Relaxed structures: R-3c Ti2O3(01-12) on P6/mmm BaAg5(11-21)

2 cells of Ti2O3(01-12) on 1 of BaAg5(11-21), with [2-201] along [1-213]; the film is strained by −0.9% and −1.0% in the plane and +1.0% along its normal. The learned potential PET-MAD placed the film on the substrate, for up to three pairs of terminations. DFT then relaxed up to 6 Å on each side of the interface, with the rest of the substrate held and the rest of the film rigid, and the same atoms of each slab alone.

The interface (25 Ag, 5 Ba, 48 O and 32 Ti atoms), relaxed in r2SCAN+rVV10:
110
Lattice="7.3856 0 0 -0.4945 7.369 0 0 0 40.32" pbc="T T F"
Ag 0.404 6.526 7.013
Ba 2.898 4.193 7.606
Ag 3.088 0.506 7.945
Ag 0.523 1.746 7.896
Ag 6.59 4.251 7.946
Ag 5.182 6.731 7.894
Ag 5.353 1.898 9.049
Ag 2.847 2.029 10.313
Ag 0.277 3.178 10.333
Ag 5.06 4.393 10.315
Ba 0.038 6.87 10.329
Ag 3.739 6.88 10.335
Ag 2.535 4.533 11.525
Ag 1.396 2.148 12.757
Ba 5.089 2.148 12.757
Ag 0 4.604 12.757
Ag 4.841 5.833 12.757
Ag 2.297 7.061 12.757
Ag -0.256 7.137 13.999
Ag 2.53 1.098 15.147
Ag -0.03 2.376 15.126
Ag 5.94 4.8 15.23
Ag 4.551 7.243 15.192
Ba 2.236 4.839 15.375
Ag 4.767 2.442 16.385
Ba 7.248 0.143 17.639
Ag 2.225 2.388 17.555
Ag 7.049 3.514 17.694
Ag 3.073 7.273 17.655
Ag 4.592 4.905 17.797
O 5.905 1.038 19.763
O 3.396 2.296 19.837
O 2.018 4.763 19.84
O 6.869 6.037 19.822
Ti 5.187 2.83 20.103
Ti 1.567 2.983 20.196
Ti 1.351 6.502 20.253
Ti 4.989 6.573 20.267
O 1.251 0.99 20.855
O 7.121 3.293 20.909
O 4.702 4.625 20.944
O 3.192 6.984 21.007
Ti 3.14 1.422 21.629
Ti 6.812 1.368 21.579
Ti 2.892 5.041 21.646
Ti 6.597 5.086 21.593
O 4.975 2.063 22.084
O 2.329 3.199 22.131
O 1.021 5.741 22.137
O 5.8 6.882 22.134
O 2.592 0.802 23.49
O -0.021 1.941 23.48
O 6.049 4.488 23.484
O 3.431 5.643 23.51
Ti 5.509 2.636 23.932
Ti 1.785 2.612 23.954
Ti 1.557 6.322 23.96
Ti 5.244 6.299 23.956
O 5.2 0.717 24.66
O 3.691 3.044 24.662
O 1.261 4.399 24.67
O -0.252 6.732 24.676
Ti 3.386 1.139 25.371
Ti 7.083 1.148 25.373
Ti 3.143 4.832 25.373
Ti 6.832 4.824 25.371
O 1.517 1.807 25.832
O 6.287 2.96 25.833
O 4.963 5.492 25.832
O 2.347 6.644 25.833
O 6.568 0.536 27.222
O 3.945 1.688 27.219
O 2.628 4.221 27.222
O 0.005 5.373 27.219
Ti 5.763 2.348 27.683
Ti 2.075 2.358 27.682
Ti 1.823 6.033 27.683
Ti 5.521 6.042 27.682
O 1.768 0.462 28.402
O 0.252 2.8 28.401
O 5.214 4.146 28.402
O 3.697 6.484 28.401
Ti 3.677 0.911 29.089
Ti 7.321 0.859 29.09
Ti 3.381 4.543 29.09
Ti -0.263 4.595 29.089
O 5.485 1.563 29.589
O 2.854 2.697 29.584
O 1.545 5.248 29.589
O 6.3 6.382 29.584
O 3.199 0.257 30.918
O 0.562 1.393 30.914
O 6.644 3.941 30.918
O 4.008 5.077 30.914
Ti 2.391 2.041 31.495
Ti 6.115 2.072 31.49
Ti 5.837 5.726 31.495
Ti 2.175 5.756 31.49
O 5.861 0.144 32.229
O 4.3 2.428 32.223
O 1.921 3.829 32.229
O 0.36 6.113 32.223
Ti 3.941 0.356 32.736
Ti 0.523 0.644 32.737
Ti 0 4.04 32.736
Ti 3.968 4.328 32.737
O 2.285 1.081 33.318
O 7.072 2.249 33.305
O 5.731 4.766 33.318
O 3.132 5.934 33.305

The slab of P6/mmm BaAg5(11-21) alone (25 Ag and 5 Ba atoms), relaxed in r2SCAN+rVV10:
30
Lattice="7.3856 0 0 -0.4945 7.369 0 0 0 24" pbc="T T F"
Ag 0.404 6.526 6.603
Ba 2.898 4.193 7.196
Ag 3.088 0.506 7.535
Ag 0.523 1.746 7.486
Ag 6.59 4.251 7.536
Ag 5.182 6.731 7.484
Ag 5.353 1.898 8.639
Ag 2.847 2.029 9.903
Ag 0.277 3.178 9.923
Ag 5.06 4.393 9.905
Ba 0.038 6.87 9.919
Ag 3.739 6.88 9.925
Ag 2.535 4.533 11.116
Ag 1.396 2.148 12.347
Ba 5.089 2.148 12.347
Ag 0 4.604 12.347
Ag 4.841 5.833 12.347
Ag 2.297 7.061 12.347
Ag -0.208 7.101 13.603
Ag 2.52 1.101 14.79
Ag -0.068 2.232 14.8
Ba 2.275 4.78 14.82
Ag 5.962 4.781 14.79
Ag 4.659 7.287 14.799
Ag 4.787 2.43 16.02
Ag 3.654 0.041 17.125
Ag 7.094 3.721 17.125
Ag 2.262 2.582 17.256
Ag 4.465 4.938 17.257
Ba -0.492 7.365 17.448

The strained slab of R-3c Ti2O3(01-12) alone (48 O and 32 Ti atoms), relaxed in r2SCAN+rVV10:
80
Lattice="7.3856 0 0 -0.4945 7.369 0 0 0 26.88" pbc="T T F"
O 5.943 1.097 6.685
O 3.371 2.296 6.685
O 2.003 4.781 6.685
O 6.817 5.98 6.684
Ti 5.132 2.763 7.225
Ti 1.655 2.993 7.225
Ti 1.192 6.448 7.225
Ti 5.101 6.678 7.225
O 1.262 0.969 7.729
O 7.125 3.291 7.728
O 4.707 4.654 7.728
O 3.185 6.975 7.728
Ti 3.139 1.373 8.494
Ti 6.848 1.392 8.495
Ti 2.908 5.077 8.495
Ti 6.585 5.058 8.494
O 4.983 2.008 9.04
O 2.399 3.193 9.04
O 1.043 5.692 9.04
O 5.844 6.877 9.04
O 2.626 0.784 10.387
O 0.016 1.942 10.388
O 6.072 4.468 10.387
O 3.462 5.627 10.388
Ti 1.828 2.589 10.878
Ti 5.547 2.618 10.878
Ti 1.607 6.303 10.878
Ti 5.274 6.273 10.878
O 5.236 0.694 11.574
O 3.725 3.03 11.574
O 1.296 4.379 11.574
O -0.215 6.714 11.574
Ti 3.421 1.123 12.28
Ti 7.117 1.131 12.281
Ti 3.177 4.816 12.281
Ti 6.866 4.807 12.28
O 1.552 1.791 12.741
O 6.321 2.943 12.742
O 4.997 5.475 12.741
O 2.381 6.628 12.742
O 6.603 0.52 14.13
O 3.98 1.671 14.128
O 2.663 4.204 14.13
O 0.04 5.356 14.128
Ti 2.11 2.341 14.591
Ti 5.798 2.332 14.591
Ti 1.858 6.016 14.591
Ti 5.555 6.025 14.591
O 1.803 0.445 15.31
O 0.286 2.783 15.31
O 5.248 4.129 15.31
O 3.732 6.468 15.31
Ti -0.03 0.842 15.999
Ti 3.711 0.894 15.998
Ti 3.416 4.527 15.999
Ti -0.229 4.579 15.998
O 5.52 1.547 16.498
O 2.889 2.681 16.493
O 1.58 5.231 16.498
O 6.335 6.365 16.493
O 3.233 0.24 17.827
O 0.597 1.376 17.822
O 6.679 3.925 17.827
O 4.043 5.06 17.822
Ti 2.426 2.025 18.403
Ti 6.15 2.055 18.399
Ti 2.21 5.74 18.399
Ti 5.871 5.709 18.403
O 5.896 0.128 19.138
O 4.335 2.412 19.132
O 1.956 3.812 19.138
O 0.395 6.096 19.132
Ti 3.975 0.339 19.645
Ti 0.557 0.627 19.646
Ti 0.035 4.024 19.645
Ti 4.003 4.312 19.646
O 2.32 1.065 20.227
O 7.106 2.232 20.214
O 5.765 4.749 20.227
O 3.166 5.917 20.214

The interface (25 Ag, 5 Ba, 48 O and 32 Ti atoms), relaxed in r2SCAN+rVV10:
110
Lattice="7.3856 0 0 -0.4945 7.369 0 0 0 40.32" pbc="T T F"
Ba 5.581 1.683 7.236
Ag 0.673 4.143 7.403
Ag 2.801 6.421 7.405
Ag 1.939 1.661 7.483
Ag 5.361 5.323 7.482
Ag 0.287 6.636 8.613
Ag 3.078 0.578 9.832
Ag 6.521 4.26 9.835
Ag 0.469 1.773 9.858
Ba 2.823 4.265 9.851
Ag 5.154 6.783 9.858
Ag 5.317 1.931 11.037
Ag 2.792 1.994 12.282
Ag 0.247 3.222 12.282
Ag 5.089 4.45 12.282
Ba 0 6.907 12.282
Ag 3.693 6.907 12.282
Ag 2.541 4.504 13.529
Ba 5.179 2.085 14.633
Ag -0.001 4.64 14.703
Ag 4.801 5.842 14.693
Ag 2.219 7.046 14.728
Ag 1.358 2.144 14.798
Ag -0.371 7.126 16.025
Ag 5.875 4.7 17.075
Ag 4.434 7.147 17.153
Ag 2.309 0.842 17.324
Ag -0.108 2.207 17.393
Ba 1.983 4.866 17.416
Ag 4.465 2.506 17.589
O 0.497 5.631 19.523
O 1.94 3.278 19.636
O 5.372 6.892 19.583
O 4.511 1.988 19.78
Ti 0.286 0.051 19.852
Ti 4.068 0.184 20.012
Ti 0.077 3.795 20.027
Ti 3.752 3.741 20.192
O 3.214 5.594 20.613
O 2.201 0.523 20.681
O 7.168 1.844 20.729
O 5.657 4.205 20.775
Ti 1.668 2.299 21.39
Ti 1.368 5.974 21.363
Ti 5.122 6.026 21.402
Ti 5.401 2.279 21.502
O 4.815 0.431 21.941
O 0.867 4.103 21.917
O -0.438 6.675 21.855
O 3.48 2.942 21.989
O 1.128 1.72 23.289
O 5.906 2.892 23.329
O 4.57 5.402 23.281
O 1.951 6.535 23.273
Ti 0.104 7.233 23.726
Ti 0.339 3.537 23.763
Ti 4.023 3.561 23.788
Ti 3.762 7.202 23.756
O 6.164 0.277 24.461
O 3.735 1.627 24.48
O 2.217 3.966 24.485
O -0.21 5.32 24.458
Ti 1.917 2.057 25.176
Ti 5.614 2.065 25.178
Ti 1.674 5.75 25.178
Ti 5.363 5.741 25.176
O 1.372 0.193 25.638
O 0.048 2.725 25.638
O 4.817 3.877 25.638
O 3.494 6.409 25.638
O 5.099 1.454 27.027
O 2.476 2.606 27.024
O 1.159 5.138 27.027
O 5.921 6.29 27.024
Ti 0.606 3.275 27.487
Ti 4.294 3.266 27.488
Ti 0.354 6.95 27.488
Ti 4.051 6.959 27.487
O 2.723 0.033 28.206
O 0.299 1.379 28.207
O 6.168 3.717 28.206
O 3.744 5.064 28.207
Ti 2.208 1.828 28.894
Ti 5.852 1.776 28.895
Ti 1.912 5.461 28.895
Ti 5.653 5.513 28.894
O 4.016 2.481 29.394
O 1.385 3.615 29.389
O 0.076 6.165 29.394
O 4.831 7.299 29.389
O 1.73 1.174 30.723
O 6.479 2.31 30.719
O 5.175 4.859 30.723
O 2.539 5.994 30.719
Ti 0.922 2.959 31.3
Ti 4.646 2.989 31.295
Ti 4.368 6.643 31.3
Ti 0.706 6.674 31.295
O 4.392 1.062 32.034
O 2.831 3.346 32.028
O 0.452 4.747 32.034
O 6.277 7.03 32.028
Ti 2.471 1.273 32.541
Ti 6.439 1.561 32.543
Ti 5.917 4.958 32.541
Ti 2.499 5.246 32.543
O 0.816 1.999 33.123
O 5.603 3.166 33.11
O 4.262 5.683 33.123
O 1.663 6.851 33.11

The slab of P6/mmm BaAg5(11-21) alone (25 Ag and 5 Ba atoms), relaxed in r2SCAN+rVV10:
30
Lattice="7.3856 0 0 -0.4945 7.369 0 0 0 24" pbc="T T F"
Ba 5.581 1.683 6.603
Ag 1.939 1.661 6.849
Ag 0.673 4.143 6.77
Ag 5.361 5.323 6.849
Ag 2.801 6.421 6.772
Ag 0.287 6.636 7.98
Ag 3.078 0.578 9.2
Ag 0.469 1.773 9.225
Ba 2.823 4.265 9.217
Ag 6.521 4.26 9.202
Ag 5.154 6.783 9.225
Ag 5.317 1.931 10.403
Ag 2.792 1.994 11.649
Ag 0.247 3.222 11.649
Ag 5.089 4.45 11.649
Ba 0 6.907 11.649
Ag 3.693 6.907 11.649
Ag 2.565 4.508 12.88
Ag 1.347 2.16 14.063
Ag 0.061 4.666 14.112
Ag 4.826 5.88 14.063
Ag 2.241 6.995 14.113
Ba 5.059 2.176 14.158
Ag -0.286 7.174 15.355
Ag 2.505 1.188 16.438
Ag 5.874 4.79 16.439
Ag -0.05 2.357 16.53
Ag 4.536 7.26 16.528
Ba 2.181 4.865 16.858
Ag 4.723 2.49 17.414
